Relaxed structures: Fm-3m Al(100) on Fm-3m GdSb(100)

5 cells of Al(100) on 2 of GdSb(100), with [031] along [001]; the film is strained by −1.0% and −1.0% in the plane and +1.2% along its normal. The learned potential PET-MAD placed the film on the substrate, for up to three pairs of terminations. DFT then relaxed up to 6 Å on each side of the interface, with the rest of the substrate held and the rest of the film rigid, and the same atoms of each slab alone.

The interface (Al30Gd8Sb8), relaxed in r2SCAN+rVV10:
46
Lattice="4.4039 4.4039 0 -4.4039 4.4039 0 0 0 35.84" pbc="T T F"
Sb -0.002 0.007 6.824
Sb -0.003 4.411 6.824
Gd -2.206 2.21 7.068
Gd 2.198 2.21 7.068
Gd 0.002 0.006 9.975
Gd 0.002 4.41 9.975
Sb -2.203 2.208 10.054
Sb 2.201 2.208 10.054
Gd 2.201 2.201 13.127
Sb -0.002 4.402 13.109
Sb 4.401 4.405 13.077
Gd 2.197 6.606 13.127
Gd 4.398 4.399 16.091
Gd -0.007 4.391 16.215
Sb -2.205 6.597 16.263
Sb 2.192 6.597 16.263
Al 0.852 2.618 18.85
Al -1.774 3.521 18.851
Al 1.753 5.245 18.852
Al -0.872 6.145 18.853
Al -0.011 8.787 19.112
Al -0.905 1.764 20.907
Al 2.606 3.487 20.906
Al -0.011 4.381 20.935
Al -2.628 5.275 20.907
Al 0.883 6.999 20.907
Al 0.857 2.608 22.911
Al -1.783 3.512 22.912
Al 1.76 5.248 22.911
Al -0.879 6.152 22.911
Al -0.011 8.785 22.921
Al -0.892 1.738 24.932
Al 2.631 3.5 24.932
Al -0.011 4.38 24.932
Al -2.654 5.261 24.932
Al 0.869 7.023 24.932
Al 0.868 2.619 26.962
Al -1.775 3.5 26.962
Al 1.748 5.261 26.962
Al -0.894 6.142 26.962
Al -0.013 8.784 26.962
Al -0.893 1.737 29.007
Al 2.63 3.498 29.007
Al -0.012 4.379 29.007
Al -2.655 5.26 29.007
Al 0.869 7.021 29.007

The strained slab of Fm-3m Al(100) alone (Al30), relaxed in r2SCAN+rVV10:
30
Lattice="4.4039 4.4039 0 -4.4039 4.4039 0 0 0 24" pbc="T T F"
Al 0.87 2.611 7.061
Al -1.773 3.491 7.061
Al 1.751 5.253 7.061
Al -0.892 6.134 7.061
Al -0.011 8.776 7.061
Al -0.892 1.73 9.062
Al 2.631 3.492 9.062
Al -0.011 4.372 9.062
Al -2.653 5.253 9.062
Al 0.87 7.015 9.062
Al 0.87 2.611 11.041
Al -1.772 3.491 11.041
Al 1.751 5.253 11.041
Al -0.892 6.134 11.041
Al -0.011 8.776 11.041
Al -0.892 1.73 13.016
Al 2.631 3.491 13.016
Al -0.011 4.372 13.016
Al -2.653 5.253 13.016
Al 0.87 7.014 13.016
Al 0.868 2.611 15.046
Al -1.774 3.491 15.046
Al 1.749 5.253 15.046
Al -0.893 6.134 15.046
Al -0.012 8.776 15.046
Al -0.892 1.728 17.091
Al 2.631 3.49 17.091
Al -0.012 4.37 17.091
Al -2.654 5.251 17.091
Al 0.869 7.013 17.091
